Relaxed crystal structures

Y2(SeO4)3 (Pbcn), relaxed in HSE06:
{"group": "Pbcn", "cell": {"a": 13.361, "b": 9.606, "c": 9.702}, "sites": [["Y", "8d", 0.1168, 0.2501, 0.0357], ["Se", "4c", 0, 0.5315, 0.25], ["Se", "8d", 0.1461, 0.1067, 0.3867], ["O", "8d", 0.0366, 0.1691, 0.4254], ["O", "8d", 0.0613, 0.3704, 0.8567], ["O", "8d", 0.0801, 0.4349, 0.1677], ["O", "8d", 0.1463, 0.0612, 0.9072], ["O", "8d", 0.1721, 0.1417, 0.2266], ["O", "8d", 0.2287, 0.1767, 0.4883]]}

Tm2(SO4)3 (Pbcn), relaxed in HSE06:
{"group": "Pbcn", "cell": {"a": 12.776, "b": 9.134, "c": 9.217}, "sites": [["Tm", "8d", 0.1161, 0.2496, 0.0354], ["S", "4c", 0, 0.9664, 0.25], ["S", "8d", 0.1456, 0.3915, 0.3902], ["O", "8d", 0.0429, 0.3329, 0.4308], ["O", "8d", 0.0601, 0.1266, 0.8488], ["O", "8d", 0.0729, 0.0585, 0.1677], ["O", "8d", 0.1465, 0.4492, 0.9095], ["O", "8d", 0.1674, 0.3573, 0.2376], ["O", "8d", 0.2258, 0.3253, 0.4833]]}
